Relaxed structures from a DFT study of an O vacancy near the interface of amorphous Al2O3 on amorphous InGaZnO4

They can include metastable forms and reference structures, such as a clean host or a free molecule. Learned potentials proposed many of the starting structures, and made any amorphous part.

A periodic cell (Al52Ga20In20O157Zn20), relaxed in r2SCAN:
269
Lattice="11 0 0 0 11 0 0 0 25.6374" pbc="T T T"
Ga 8.301 3.739 0.317
O 7.587 9.454 0.278
O 0.38 9.936 0.32
In 2.542 3.837 0.505
Zn 6.892 0.225 0.648
O 5.687 7.113 0.627
Zn 3.602 0.472 0.803
In 3.541 7.272 1.043
Ga 5.721 5.226 1.081
O 8.981 5.325 1.07
In 9.463 9.128 1.092
O 5.87 3.202 1.165
In 10.963 6.155 1.165
O 1.446 7.742 1.156
O 3.858 5.239 1.345
O 9.046 2.663 1.63
O 3.102 2.15 1.726
Zn 10.934 2.919 1.694
O 0.369 1.018 1.775
Zn 1.759 9.712 1.855
O 5.531 0.281 2.134
O 0.93 4.476 2.159
Ga 5.683 2.065 2.539
O 9.663 7.52 2.511
O 8.797 10.563 2.546
O 6.39 5.566 2.861
Zn 8.446 5.791 2.933
O 4.248 7.717 2.993
Ga 10.386 0.288 3.134
O 0.439 9.712 3.441
In 4.093 9.904 3.358
Ga 2.826 1.995 3.529
Zn 8.774 2.799 3.545
O 7.086 1.932 3.746
O 1.072 6.689 3.668
O 4.585 2.684 3.914
Ga 10.769 7.965 3.929
Zn 4.999 4.696 3.993
Ga 1.323 4.854 3.966
O 9.294 4.503 4.227
In 6.03 7.385 4.238
In 7.416 10.87 4.249
O 1.543 2.993 4.311
Zn 2.889 7.093 4.264
O 5.925 9.457 4.302
O 2.916 0.441 4.491
O 10.04 1.421 4.545
O 3.197 5.161 4.561
O 7.913 6.935 4.991
Zn 1.545 10.098 5.044
O 2.959 8.798 5.117
Ga 5.742 2.402 5.498
O 6.216 4.203 5.493
O 8.755 10.058 5.629
Zn 0.1 2.89 5.653
O 10.68 8.105 5.722
O 0.828 4.892 5.886
In 8.259 5.013 5.936
O 6.694 0.943 6.031
O 5.06 6.81 6.062
In 2.771 4.073 6.401
O 4.171 2.375 6.57
In 9.781 0.503 6.68
Zn 0.308 6.535 6.718
In 8.717 8.214 6.658
O 0.822 10.716 6.735
Zn 2.826 0.895 6.856
In 3.915 8.292 6.918
O 1.515 2.504 7.136
O 9.724 2.611 7.069
O 4.214 10.388 7.28
Zn 5.645 5.397 7.353
O 9.415 6.255 7.351
O 1.782 7.648 7.588
In 6.416 10.831 7.746
O 7.413 4.442 7.783
O 7.009 8.792 7.79
Ga 0.829 9.253 7.879
O 3.988 4.528 8.043
O 8.453 0.407 8.362
In 8.061 2.572 8.525
Ga 4.371 2.702 8.525
O 10.122 8.893 8.475
O 6.048 1.896 8.646
In 0.25 3.059 8.751
O 3.315 1.157 9.043
Zn 8.521 5.537 9.001
O 4.192 8.327 9.036
O 5.912 6.113 9.248
Ga 3.867 10.232 9.172
O 1.951 9.748 9.327
O 10.929 1.108 9.443
O 9.454 3.857 9.628
Zn 2.246 7.6 9.569
In 6.292 8.15 9.649
O 5.656 10.412 9.866
Zn 1.646 0.554 9.992
O 1.669 3.911 9.997
Ga 9.969 7.926 10.067
O 8.3 7.08 10.205
Ga 4.663 5.275 10.287
In 9.364 0.185 10.387
O 4.509 3.401 10.372
O 0.469 6.944 10.382
Zn 6.006 1.37 10.557
O 7.946 1.715 10.65
O 3.179 6.393 10.75
Ga 2.849 3.015 11.185
O 9.742 9.36 11.269
O 2.16 1.386 11.632
In 1.193 5.344 11.593
In 9.173 3.034 11.681
O 3.394 9.332 11.806
Zn 7.483 6.341 11.946
O 5.412 5.905 11.984
Ga 4.216 7.489 11.959
O 5.906 8.454 11.963
O 5.184 1.219 12.262
O 10.988 3.65 12.277
Zn 5.029 10.314 12.299
O 8.123 4.636 12.441
O 10.079 1.01 12.503
O 2.809 4.218 12.552
Ga 0.892 1.241 12.935
Ga 9.803 8.919 13.068
O 8.301 7.765 13.223
Ga 2.291 9.114 13.289
Zn 4.355 4.877 13.409
O 0.547 8.272 13.399
O 3.257 7.346 13.499
O 0.558 5.613 13.626
Ga 5.942 2.022 13.688
O 7.803 2.195 13.749
Ga 6.687 8.45 13.776
O 1.499 10.747 13.853
O 5.878 3.831 14.009
Al 0.067 3.987 14.078
Al 7.742 4.081 14.069
O 6.263 10.204 14.057
O 0.844 2.393 14.333
O 9.515 9.978 14.538
Al 0.648 6.982 14.632
In 9.325 1.1 14.748
O 9.425 3.801 14.847
O 7.461 5.591 15.053
O 3.083 9.236 15.091
O 5.733 7.616 15.227
O 4.127 5.694 15.334
Al 3.636 7.512 15.314
O 5.342 1.457 15.385
O 10.204 7.26 15.588
Al 1.909 10.449 15.597
O 1.971 6.768 15.732
Al 6.202 10.932 15.668
O 3.066 3.381 15.797
Al 5.822 5.709 15.834
O 0.679 4.249 16.009
Al 8.648 6.506 16.049
Al 9.824 9.005 16.008
Al 1.392 2.498 16.065
Al 2.458 5.039 16.063
O 7.851 0.314 16.212
O 2.237 0.983 16.303
O 8.19 8.273 16.342
Al 4.599 2.765 16.406
O 0.449 9.689 16.375
O 10.517 1.872 16.493
Al 9.802 3.571 16.672
O 5.741 4.116 16.782
O 5.533 9.759 16.795
Al 6.52 8.233 16.936
O 8.072 2.818 17.244
O 8.941 5.158 17.192
O 3.959 7.669 17.285
O 6.663 6.405 17.372
Al 7.283 4.339 17.625
O 2.733 10.171 17.73
Al 7.913 1.154 17.771
O 2.516 5.206 17.839
O 4.296 1.941 17.925
Al 4.191 9.315 17.851
Al 2.637 1.052 18.145
O 1.541 2.586 18.051
Al 0.986 9.596 18.09
Al 2.735 6.873 18.327
O 10.329 3.527 18.5
O 6.495 0.539 18.643
O 1.38 7.951 18.554
O 10.211 9.112 18.615
Al 10.89 1.798 18.651
Al 1.17 4.305 18.664
O 6.759 8.513 18.716
O 0.872 0.22 18.848
O 9.324 0.831 18.78
O 0.139 5.753 18.922
Al 9.471 5.057 19.228
Al 7.219 6.801 19.154
O 7.484 4.752 19.335
O 8.958 6.843 19.339
Al 10.712 7.453 19.297
Al 5.129 1.524 19.468
O 4.564 9.348 19.64
Al 9.497 10.324 19.689
Al 6.394 9.979 19.795
O 3.344 0.905 19.894
O 3.468 6.742 19.94
O 1.905 4.24 20.355
O 5.963 6.396 20.352
O 0.461 1.933 20.464
O 6.013 2.808 20.451
O 8.002 10.175 20.525
Al 0.988 0.218 20.744
Al 4.854 7.769 20.746
Al 6.173 4.63 20.791
O 5.578 0.361 20.878
O 2.074 9.767 20.865
Al 3.764 10.487 20.944
O 9.784 4.719 20.962
O 0.119 7.493 21.03
Al 2.968 5.483 21.063
O 10.45 10.409 21.128
Al 1.323 3.003 21.498
O 6.21 8.779 21.474
O 4.397 4.579 21.634
Al 6.617 1.66 21.821
Al 0.071 5.792 21.834
Al 1.681 8.182 21.794
O 3.626 8.233 22.022
Al 7.61 9.607 22.15
O 1.843 6.284 22.165
O 8.291 2.329 22.266
O 7.215 4.857 22.304
Al 8.891 4.177 22.402
O 2.719 2.458 22.514
O 1.034 0.486 22.572
O 0.457 3.982 22.653
O 3.877 10.917 22.758
Al 4.162 3.383 22.923
Al 10.637 10.257 22.909
O 6.997 0.096 23.008
O 9.081 9.081 23.016
O 5.635 2.421 23.117
O 9.819 5.944 23.13
Al 2.509 0.863 23.349
O 0.806 8.879 23.31
O 5.044 6.422 23.598
Al 4.182 7.902 23.643
Al 6.604 5.752 23.717
Al 5.361 10.805 23.728
Al 9.304 7.469 23.798
Al 8.732 1.711 23.892
O 10.035 0.528 24.24
O 9.34 3.525 24.222
O 7.604 7.155 24.219
Al 0.119 3.962 24.349
O 5.398 9.108 24.268
O 4.065 3.464 24.693
O 2.881 8.068 24.803
O 2.218 0.559 25.03
Al 5.722 2.626 25.006
O 6.713 4.578 25.083
Al 1.083 8.433 25.053
O 5.167 0.804 25.182
O 7.507 1.922 25.177
O 1.027 5.177 25.219
Al 6.579 8.195 25.24
O 10.303 7.709 25.255
O 0.639 2.605 25.372
Al 0.494 0.762 25.566

A periodic cell (Al52Ga20In20O157Zn20, charge +2), relaxed in r2SCAN:
269
Lattice="11 0 0 0 11 0 0 0 25.6374" pbc="T T T"
Ga 8.361 3.693 0.184
O 7.653 9.678 0.369
O 0.408 9.842 0.377
In 2.588 3.986 0.504
Zn 3.575 0.694 0.643
In 3.632 7.324 0.75
O 5.786 7.276 0.819
O 1.42 7.472 0.89
In 10.897 6.044 1.046
Zn 7.953 0.698 1.112
Ga 5.79 5.304 1.14
In 9.457 8.991 1.066
O 5.852 3.223 1.219
O 8.973 5.172 1.153
O 3.921 5.382 1.382
O 9.092 2.461 1.496
Zn 10.994 2.84 1.625
O 3.055 2.319 1.688
O 0.514 0.967 1.809
Zn 1.543 9.128 1.943
O 4.748 0.223 2.138
O 0.897 4.435 2.142
Ga 5.506 1.881 2.38
O 9.629 7.419 2.544
O 3.34 8.523 2.471
O 9.026 10.493 2.526
O 7.186 1.343 3.01
O 6.405 5.608 2.974
Zn 8.522 5.637 3.007
Ga 10.608 0.209 3.182
Zn 8.663 2.594 3.423
Ga 2.81 1.921 3.451
O 0.47 9.552 3.521
O 1.091 6.704 3.594
In 4.272 9.963 3.703
O 4.629 2.535 3.902
Ga 1.41 4.874 3.882
Zn 5.073 4.542 4.028
Zn 2.943 7.152 3.965
Ga 10.688 7.824 4.004
O 6.156 9.171 4.061
O 9.259 4.21 4.21
In 7.623 10.655 4.237
O 2.743 0.3 4.299
O 1.692 3.019 4.362
O 3.29 5.251 4.42
O 10.074 1.33 4.544
In 6.32 7.186 4.483
O 8.201 6.73 5.104
O 3.174 8.672 5.125
Zn 1.607 9.855 5.107
O 6.369 3.909 5.414
Zn 0.023 2.93 5.524
Ga 5.582 2.251 5.57
O 6.514 0.708 5.745
O 8.857 9.99 5.739
O 0.834 4.903 5.763
O 10.785 8.05 5.787
In 8.428 4.739 6.046
O 5.19 6.705 6.147
In 2.721 3.982 6.27
O 4.011 2.218 6.535
O 0.93 10.637 6.742
In 9.892 0.524 6.759
Zn 0.403 6.461 6.785
In 8.841 8.117 6.797
Zn 2.633 0.843 7.014
O 9.574 2.7 6.954
In 3.959 8.144 7
O 1.368 2.513 7.09
O 4.215 10.28 7.268
O 9.552 6.12 7.441
Zn 5.671 5.352 7.504
O 1.847 7.598 7.624
In 6.414 10.756 7.654
O 7.397 4.461 7.848
O 7.037 8.704 7.781
O 3.967 4.445 7.869
Ga 0.874 9.191 7.928
O 8.403 0.404 8.277
O 6.001 1.852 8.49
In 8.013 2.555 8.542
Ga 4.324 2.68 8.487
O 10.158 8.851 8.502
In 0.226 3.08 8.751
O 3.273 1.122 9.005
O 10.904 1.006 9.139
Zn 8.573 5.498 9.076
O 4.209 8.277 9.095
Ga 3.877 10.185 9.172
O 5.888 6.083 9.348
O 1.965 9.721 9.364
O 9.452 3.789 9.649
Zn 2.275 7.558 9.638
In 6.319 8.136 9.694
O 5.682 10.394 9.783
Zn 1.579 0.543 9.963
O 1.658 3.895 9.997
Ga 9.991 7.898 10.124
O 8.315 7.06 10.226
In 9.379 0.18 10.31
O 4.502 3.39 10.315
O 0.492 6.914 10.396
Zn 5.997 1.286 10.485
Ga 4.713 5.252 10.463
O 7.907 1.696 10.582
O 3.2 6.358 10.82
Ga 2.855 2.997 11.165
O 9.72 9.36 11.248
O 2.125 1.382 11.574
In 1.191 5.312 11.629
In 9.139 2.97 11.724
O 3.404 9.348 11.803
Zn 7.525 6.366 12.02
Ga 4.224 7.504 12.006
O 5.91 8.468 11.97
O 5.428 5.913 12.102
O 10.122 0.989 12.207
O 5.203 1.222 12.219
O 10.974 3.627 12.308
O 8.144 4.638 12.442
Zn 4.993 10.329 12.384
O 2.826 4.172 12.554
Ga 0.845 1.258 12.876
Ga 9.794 8.997 13.068
O 8.306 7.822 13.238
Ga 2.267 9.135 13.272
O 0.519 8.302 13.384
Zn 4.337 4.838 13.484
O 3.213 7.377 13.505
O 0.513 5.624 13.626
Ga 5.994 1.998 13.65
O 7.875 2.181 13.693
Ga 6.688 8.485 13.801
O 1.485 10.781 13.801
O 5.904 3.798 13.989
Al 0.007 3.999 14.106
Al 7.728 4.115 14.077
O 6.252 10.243 14.068
O 0.598 2.285 14.37
O 9.515 10.072 14.534
Al 0.615 7.011 14.62
In 9.349 1.178 14.873
O 9.371 3.824 14.898
O 7.433 5.649 15.032
O 3.064 9.284 15.072
O 5.707 7.666 15.23
O 4.112 5.731 15.325
Al 3.604 7.557 15.315
O 5.348 1.495 15.356
O 10.181 7.312 15.587
Al 1.886 10.5 15.554
O 3.036 3.408 15.735
O 1.944 6.798 15.716
Al 6.195 10.978 15.683
Al 5.804 5.782 15.844
O 0.664 4.264 15.951
Al 2.432 5.069 16.041
Al 8.622 6.56 16.042
Al 9.807 9.061 16.011
Al 1.348 2.525 16.073
O 7.84 0.372 16.243
O 2.208 1.023 16.279
O 8.16 8.335 16.313
O 0.436 9.75 16.346
Al 4.585 2.812 16.363
O 10.488 1.927 16.598
Al 9.755 3.628 16.724
O 5.721 4.172 16.763
O 5.518 9.81 16.801
Al 6.504 8.29 16.944
O 8.911 5.218 17.198
O 8.039 2.881 17.283
O 3.932 7.72 17.272
O 6.646 6.465 17.373
Al 7.243 4.405 17.646
O 2.719 10.231 17.729
Al 7.89 1.217 17.803
O 2.488 5.245 17.812
Al 4.167 9.367 17.843
O 4.273 1.993 17.885
O 1.532 2.639 18.039
Al 2.621 1.1 18.131
Al 0.97 9.656 18.061
Al 2.701 6.916 18.303
O 10.319 3.592 18.521
O 1.357 8.009 18.523
O 6.46 0.608 18.644
Al 10.868 1.848 18.648
O 10.183 9.168 18.563
Al 1.17 4.348 18.683
O 6.744 8.573 18.722
O 0.854 0.269 18.841
O 9.294 0.888 18.811
O 0.14 5.8 18.948
Al 9.459 5.115 19.25
Al 7.215 6.861 19.16
O 8.953 6.904 19.326
Al 10.7 7.51 19.269
Al 5.091 1.608 19.444
O 7.454 4.841 19.352
O 4.562 9.434 19.635
Al 9.476 10.358 19.669
Al 6.379 10.066 19.777
O 3.356 0.97 19.884
O 3.447 6.801 19.913
O 1.946 4.275 20.344
O 5.941 2.933 20.413
O 5.95 6.494 20.366
O 0.471 1.981 20.46
O 7.983 10.204 20.514
Al 0.968 0.265 20.739
Al 4.827 7.852 20.705
Al 6.141 4.743 20.821
O 5.603 0.467 20.898
O 2.081 9.839 20.874
O 9.74 4.756 20.972
O 0.104 7.563 20.995
Al 3.771 10.563 20.952
Al 2.949 5.559 21.065
O 10.434 10.448 21.105
Al 1.343 3.05 21.483
O 6.149 8.868 21.525
Al 6.567 1.827 21.748
O 4.381 4.701 21.695
Al 0.031 5.853 21.814
Al 1.663 8.226 21.755
O 3.614 8.268 21.989
O 1.804 6.348 22.149
Al 7.582 9.66 22.137
O 8.24 2.397 22.244
Al 8.85 4.264 22.444
O 7.153 4.961 22.365
O 2.718 2.484 22.538
O 1.008 0.511 22.585
O 0.473 4.035 22.616
O 3.922 10.958 22.775
Al 4.14 3.455 22.935
Al 10.608 10.264 22.874
O 9.042 9.112 22.974
O 7.109 0.199 23.074
O 5.63 2.51 23.107
O 9.747 6.036 23.059
Al 2.506 0.864 23.336
O 0.754 8.889 23.268
Al 4.237 8.111 23.598
Al 8.492 1.421 23.74
Al 6.548 5.868 23.795
O 4.982 6.571 23.821
Al 9.229 7.519 23.755
Al 5.412 10.961 23.802
O 9.949 0.444 24.231
O 9.345 3.673 24.187
Al 0.129 3.832 24.291
O 7.56 7.269 24.314
O 5.452 9.255 24.321
O 4.076 3.603 24.697
O 2.894 8.322 24.723
O 2.196 0.469 25.01
Al 5.716 2.723 25.026
Al 1.057 8.41 24.961
O 7.531 2.002 25.145
O 6.695 4.66 25.146
O 5.12 1.008 25.161
O 1.021 5.061 25.168
O 10.243 7.679 25.209
O 0.57 2.483 25.332
Al 6.616 8.399 25.364
Al 0.495 0.673 25.571

A periodic cell (Al52Ga20In20O157Zn20, charge +1, net moment 1 μB), relaxed in r2SCAN:
269
Lattice="11 0 0 0 11 0 0 0 25.6374" pbc="T T T"
Ga 8.382 3.716 0.183
O 7.674 9.61 0.334
O 0.366 9.905 0.295
In 2.594 3.917 0.5
Zn 3.566 0.542 0.689
O 5.771 7.192 0.697
In 3.628 7.353 1.046
Ga 5.757 5.247 1.081
O 9.053 5.188 1.134
In 10.987 6.107 1.136
O 1.475 7.696 1.129
In 9.488 9.017 1.058
Zn 7.931 0.74 1.156
O 5.815 3.16 1.183
O 3.901 5.314 1.367
O 9.078 2.497 1.51
O 3.088 2.244 1.718
Zn 10.972 2.871 1.65
O 0.459 0.974 1.784
Zn 1.621 9.581 1.866
O 4.791 0.127 2.151
O 0.921 4.435 2.159
Ga 5.427 1.851 2.373
O 9.68 7.435 2.517
O 8.952 10.519 2.507
O 6.4 5.538 2.878
Zn 8.466 5.696 2.95
O 7.141 1.411 3.026
O 4.252 7.795 3.035
Ga 10.511 0.267 3.173
Zn 8.618 2.662 3.435
Ga 2.774 1.921 3.493
O 0.44 9.631 3.482
O 1.13 6.662 3.661
In 4.168 9.861 3.686
O 4.605 2.529 3.916
Zn 5.018 4.562 3.937
Ga 1.357 4.814 3.933
Ga 10.774 7.866 3.943
O 9.183 4.291 4.216
In 6.076 7.3 4.235
O 1.552 2.947 4.348
Zn 2.946 7.026 4.287
In 7.58 10.778 4.304
O 2.764 0.329 4.39
O 6.083 9.376 4.383
O 9.96 1.384 4.517
O 3.225 5.085 4.529
O 7.961 6.84 4.998
Zn 1.497 9.964 5.11
O 2.973 8.727 5.2
O 6.234 4.041 5.428
Ga 5.56 2.333 5.583
Zn 10.962 2.899 5.582
O 10.702 8.057 5.731
O 0.772 4.866 5.819
O 8.837 10.057 5.766
O 6.662 0.934 5.881
In 8.236 4.906 5.951
O 5.07 6.753 6.055
In 2.68 3.989 6.355
O 4.015 2.254 6.581
Zn 0.309 6.481 6.741
In 8.725 8.152 6.684
O 0.875 10.664 6.796
In 9.851 0.492 6.878
Zn 2.65 0.842 7.01
In 3.953 8.217 6.989
O 1.376 2.489 7.134
O 9.621 2.614 7.059
O 4.214 10.339 7.294
Zn 5.598 5.39 7.404
O 9.416 6.183 7.354
O 1.787 7.58 7.623
In 6.393 10.803 7.674
O 7.344 4.451 7.798
O 6.977 8.748 7.768
O 3.938 4.469 7.949
Ga 0.838 9.175 7.927
O 8.364 0.393 8.393
In 7.991 2.574 8.542
Ga 4.306 2.689 8.527
O 10.111 8.852 8.472
O 5.983 1.869 8.571
In 0.189 3.075 8.768
O 3.256 1.128 9.042
Zn 8.49 5.532 9.011
O 4.181 8.299 9.088
Ga 3.859 10.204 9.201
O 10.864 1.031 9.277
O 5.865 6.104 9.283
O 1.941 9.718 9.361
O 9.406 3.847 9.641
Zn 2.24 7.556 9.609
In 6.295 8.152 9.67
O 5.654 10.402 9.841
Zn 1.567 0.531 9.981
O 1.63 3.902 10.003
Ga 9.953 7.921 10.094
O 8.278 7.081 10.208
In 9.329 0.21 10.418
O 4.476 3.398 10.351
Ga 4.677 5.266 10.387
O 0.45 6.932 10.397
Zn 5.977 1.322 10.522
O 7.893 1.744 10.643
O 3.173 6.373 10.801
Ga 2.82 3.009 11.183
O 9.726 9.367 11.269
O 2.102 1.385 11.593
In 1.177 5.338 11.618
In 9.129 3.039 11.716
O 3.405 9.346 11.81
O 5.411 5.909 12.042
Zn 7.49 6.376 11.989
Ga 4.219 7.501 11.988
O 5.913 8.457 11.98
O 5.181 1.226 12.251
O 10.957 3.661 12.296
O 10.075 1.012 12.397
Zn 5.021 10.322 12.354
O 8.119 4.667 12.463
O 2.806 4.197 12.56
Ga 0.862 1.247 12.923
Ga 9.808 8.957 13.081
O 8.31 7.801 13.24
Ga 2.288 9.129 13.289
O 0.545 8.29 13.398
Zn 4.334 4.864 13.46
O 3.245 7.367 13.513
O 0.553 5.625 13.64
Ga 5.962 2.025 13.671
O 7.832 2.208 13.725
Ga 6.696 8.475 13.803
O 1.498 10.767 13.837
O 5.884 3.827 14.014
Al 0.045 4.003 14.099
Al 7.732 4.111 14.091
O 6.269 10.233 14.069
O 0.762 2.367 14.347
O 9.533 10.031 14.547
Al 0.648 7.004 14.638
In 9.332 1.147 14.805
O 9.406 3.815 14.877
O 7.456 5.631 15.06
O 3.094 9.272 15.083
O 5.734 7.653 15.243
O 4.134 5.725 15.342
Al 3.637 7.547 15.327
O 5.354 1.486 15.375
O 10.207 7.294 15.596
Al 1.917 10.482 15.584
O 1.974 6.796 15.736
Al 6.208 10.967 15.682
O 3.066 3.408 15.773
Al 5.826 5.761 15.86
O 0.682 4.267 15.995
Al 9.837 9.041 16.023
Al 1.388 2.52 16.07
Al 2.458 5.066 16.064
Al 8.649 6.542 16.059
O 7.856 0.355 16.23
O 2.242 1.011 16.295
O 8.194 8.315 16.335
Al 4.61 2.804 16.389
O 0.467 9.723 16.367
O 10.517 1.903 16.535
Al 9.799 3.605 16.704
O 5.748 4.158 16.788
O 5.546 9.796 16.811
Al 6.537 8.277 16.956
O 8.944 5.193 17.203
O 8.073 2.856 17.274
O 3.97 7.706 17.291
O 6.676 6.452 17.387
Al 7.285 4.379 17.649
O 2.754 10.207 17.735
Al 7.926 1.19 17.795
O 2.527 5.236 17.836
O 4.306 1.973 17.905
Al 4.207 9.35 17.87
O 1.557 2.617 18.049
Al 2.654 1.08 18.141
Al 1.006 9.63 18.081
Al 2.748 6.903 18.329
O 10.345 3.56 18.515
O 1.395 7.984 18.543
O 10.223 9.143 18.591
O 6.505 0.577 18.656
Al 10.906 1.828 18.662
Al 1.193 4.332 18.678
O 6.791 8.56 18.731
O 9.338 0.862 18.798
O 0.893 0.248 18.852
O 0.161 5.778 18.94
Al 7.249 6.846 19.169
Al 9.49 5.088 19.256
Al 10.737 7.485 19.292
O 7.496 4.811 19.354
O 8.986 6.88 19.351
Al 5.134 1.572 19.453
O 4.6 9.402 19.658
Al 9.522 10.346 19.686
Al 6.425 10.03 19.81
O 3.389 0.935 19.893
O 3.488 6.79 19.941
O 5.994 2.894 20.412
O 1.953 4.264 20.351
O 5.99 6.465 20.374
O 0.5 1.959 20.471
O 8.035 10.204 20.54
Al 1.019 0.243 20.748
Al 6.184 4.708 20.817
Al 4.873 7.822 20.758
O 5.637 0.435 20.908
O 2.12 9.804 20.876
O 9.798 4.721 20.978
O 0.159 7.531 21.015
Al 3.805 10.529 20.968
Al 2.99 5.526 21.066
O 10.486 10.423 21.119
Al 1.369 3.033 21.497
O 6.221 8.847 21.508
O 4.42 4.642 21.652
Al 6.598 1.79 21.755
Al 0.092 5.823 21.828
Al 1.721 8.201 21.784
O 3.659 8.259 22.042
O 8.276 2.349 22.244
O 1.866 6.319 22.164
Al 7.647 9.627 22.158
O 7.222 4.908 22.34
Al 8.898 4.199 22.432
O 2.761 2.469 22.518
O 1.065 0.495 22.584
O 0.525 4.027 22.645
O 3.951 10.939 22.778
Al 4.182 3.436 22.929
Al 10.676 10.247 22.892
O 9.116 9.089 23.002
O 7.137 0.153 23.093
O 5.665 2.479 23.11
O 9.83 6.01 23.081
Al 2.557 0.867 23.342
O 0.842 8.88 23.303
O 5.072 6.475 23.66
Al 4.252 7.978 23.661
Al 8.505 1.391 23.752
Al 6.635 5.817 23.771
Al 9.322 7.49 23.788
Al 5.431 10.883 23.811
O 9.995 0.477 24.206
O 9.369 3.662 24.185
Al 0.143 3.926 24.324
O 7.638 7.221 24.297
O 5.468 9.175 24.3
O 4.088 3.554 24.686
O 2.943 8.15 24.824
O 2.197 0.513 25.011
Al 5.714 2.642 25.028
Al 1.126 8.42 25.026
O 6.738 4.619 25.137
O 5.102 0.934 25.158
O 7.546 1.963 25.154
O 1.062 5.137 25.213
O 10.355 7.654 25.24
Al 6.652 8.333 25.331
O 0.607 2.558 25.352
Al 0.477 0.733 25.527
